Relaxed structures: I4/mmm In(001) on R-3m CsICl2(12-32)

13 cells of In(001) on 2 of CsICl2(12-32), with [130] along [3-2-1-1]; the film is strained by +0.8% and −0.9% in the plane and +0.5% along its normal. The learned potential PET-MAD placed the film on the substrate, for up to three pairs of terminations. DFT then relaxed up to 6 Å on each side of the interface, with the rest of the substrate held and the rest of the film rigid, and the same atoms of each slab alone.

The interface (Cl40Cs20I20In65), relaxed in r2SCAN+rVV10:
145
Lattice="5.8167 8.5779 0 -10.7391 8.5779 0 0 0 44.8" pbc="T T F"
Cl -2.93 4.786 6.835
Cl -5.391 13.364 6.835
I -4.274 6.817 7.557
I 4.004 6.817 7.557
Cs -8.417 6.771 7.92
Cs -0.14 6.771 7.92
Cl -5.614 8.859 8.381
Cl 2.664 8.859 8.381
Cl -9.924 9.757 8.766
Cl -1.647 9.757 8.766
I -0.512 3.172 9.599
I -2.973 11.75 9.599
Cs -7.065 11.758 9.709
Cs 1.213 11.758 9.709
Cl -1.827 5.209 10.485
Cl -4.288 13.787 10.485
Cl -6.461 6.065 10.823
Cl 1.817 6.065 10.823
I -7.721 8.143 11.643
I 0.557 8.143 11.643
Cs -3.6 8.162 11.567
Cs 4.678 8.162 11.567
Cl -8.977 10.217 12.436
Cl -0.699 10.217 12.436
Cl -2.88 2.466 12.759
Cl -5.342 11.044 12.759
I -4.139 4.534 13.566
Cs 0 4.534 13.566
I -6.6 13.112 13.566
Cs -2.461 13.112 13.566
Cl -5.397 6.602 14.373
Cl 2.88 6.602 14.373
Cl -1.762 7.429 14.695
Cl -4.223 16.007 14.695
I -0.559 0.919 15.502
Cs -7.159 9.497 15.502
I -3.02 9.497 15.502
Cs 1.118 9.497 15.502
Cl -1.818 2.987 16.309
Cl -4.279 11.565 16.309
Cl 1.818 3.814 16.632
Cl -0.643 12.392 16.632
Cs -3.58 5.882 17.439
I 0.559 5.882 17.439
Cs -6.041 14.46 17.439
I -1.902 14.46 17.439
Cl -8.977 7.95 18.246
Cl -0.699 7.95 18.246
Cl -5.341 8.777 18.569
Cl 2.936 8.777 18.569
Cs 0 2.267 19.375
I -6.6 10.845 19.375
Cs -2.461 10.845 19.375
I 1.678 10.845 19.375
Cl -5.397 4.335 20.183
Cl 2.88 4.335 20.183
Cl -4.183 13.775 20.527
Cl -1.677 5.145 20.562
I -2.992 7.221 21.314
I -5.506 15.814 21.32
Cs 1.152 7.206 21.432
Cs -7.15 7.219 21.51
Cl -4.258 9.279 22.101
Cl 3.905 9.271 22.115
Cl -0.635 10.188 22.331
Cl -8.947 10.168 22.524
Cs -6.064 12.231 23.132
Cs -3.685 3.766 23.203
I -1.926 12.185 23.372
I 0.412 3.483 23.695
Cl -3.184 14.164 24.364
Cl -5.193 6.589 24.5
Cl 3.159 6.134 24.856
Cs -2.126 8.426 24.878
Cl -0.948 5.2 24.988
Cs 5.613 8.493 25.025
I 1.637 9.59 25.656
I -5.137 10.219 26.146
In -6.218 6.849 26.84
Cl -0.778 12.743 26.911
Cl 2.209 3.319 27.049
In 2.94 5.842 27.385
In 1.002 11.139 28.32
In -3.097 11.829 28.308
In -2.14 4.33 28.482
In 0.184 6.581 28.471
In -8.632 7.852 28.474
In -5.004 14.225 28.455
In -0.096 1.878 28.628
In -3.827 6.988 28.648
In -6.862 10.414 28.609
In 3.146 8.741 28.655
In -1.572 9.149 28.702
In 0.206 4.305 30.801
In -4.553 4.83 30.834
In 2.791 6.075 30.751
In -6.391 7.512 30.761
In 0.821 8.78 30.828
In -4.009 9.558 30.834
In -2.987 14.105 30.82
In -5.355 16.504 30.825
In -1.221 11.398 30.93
In -5.862 12.241 30.858
In -8.807 10.186 31.042
In -2.436 2.341 31.07
In -1.852 6.868 31.065
In -0.201 2 33.279
In 2.414 3.979 33.279
In -2.232 4.639 33.279
In 0.384 6.618 33.279
In -4.263 7.278 33.279
In -8.91 7.938 33.279
In 2.999 8.598 33.279
In -1.647 9.258 33.279
In -6.294 9.918 33.279
In 0.969 11.237 33.279
In -3.678 11.897 33.279
In -1.062 13.877 33.279
In -5.709 14.536 33.279
In -2.525 2.323 35.622
In 0.091 4.302 35.622
In -4.556 4.962 35.622
In 2.707 6.282 35.622
In -1.94 6.942 35.622
In -6.586 7.601 35.622
In 5.323 8.261 35.622
In 0.676 8.921 35.622
In -3.97 9.581 35.622
In -8.617 10.241 35.622
In -1.355 11.56 35.622
In -6.001 12.22 35.622
In -3.385 14.2 35.622
In -0.201 1.997 37.985
In 2.415 3.977 37.985
In -2.232 4.636 37.985
In 0.384 6.616 37.985
In -4.263 7.276 37.985
In -8.909 7.936 37.985
In 3 8.595 37.985
In -1.647 9.255 37.985
In -6.294 9.915 37.985
In 0.969 11.235 37.985
In -3.678 11.895 37.985
In -1.062 13.874 37.985
In -5.709 14.534 37.985

The strained slab of I4/mmm In(001) alone (In65), relaxed in r2SCAN+rVV10:
65
Lattice="5.8167 8.5779 0 -10.7391 8.5779 0 0 0 23.04" pbc="T T F"
In -0.206 1.937 6.813
In 2.409 3.916 6.813
In -2.237 4.576 6.813
In 0.379 6.556 6.813
In -4.268 7.216 6.813
In -8.915 7.875 6.813
In 2.994 8.535 6.813
In -1.652 9.195 6.813
In -6.299 9.855 6.813
In 0.964 11.175 6.813
In -3.683 11.835 6.813
In -1.067 13.814 6.813
In -5.714 14.474 6.813
In -2.53 2.265 9.176
In 0.086 4.244 9.176
In -4.561 4.904 9.176
In 2.702 6.224 9.176
In -1.945 6.884 9.176
In -6.591 7.544 9.176
In 5.318 8.204 9.176
In 0.671 8.863 9.176
In -3.976 9.523 9.176
In -8.622 10.183 9.176
In -1.36 11.503 9.176
In -6.006 12.162 9.176
In -3.391 14.142 9.176
In -0.206 1.937 11.52
In 2.41 3.916 11.52
In -2.236 4.576 11.52
In 0.379 6.556 11.52
In -4.267 7.216 11.52
In -8.914 7.875 11.52
In 2.995 8.535 11.52
In -1.651 9.195 11.52
In -6.298 9.855 11.52
In 0.964 11.175 11.52
In -3.682 11.835 11.52
In -1.066 13.814 11.52
In -5.713 14.474 11.52
In -2.529 2.26 13.864
In 0.087 4.24 13.864
In -4.56 4.9 13.864
In 2.703 6.219 13.864
In -1.944 6.879 13.864
In -6.591 7.539 13.864
In 5.319 8.199 13.864
In 0.672 8.859 13.864
In -3.975 9.518 13.864
In -8.621 10.178 13.864
In -1.359 11.498 13.864
In -6.006 12.158 13.864
In -3.39 14.137 13.864
In -0.205 1.935 16.227
In 2.41 3.914 16.227
In -2.236 4.574 16.227
In 0.38 6.553 16.227
In -4.267 7.213 16.227
In -8.914 7.873 16.227
In 2.995 8.533 16.227
In -1.651 9.193 16.227
In -6.298 9.853 16.227
In 0.965 11.172 16.227
In -3.682 11.832 16.227
In -1.066 13.812 16.227
In -5.713 14.471 16.227
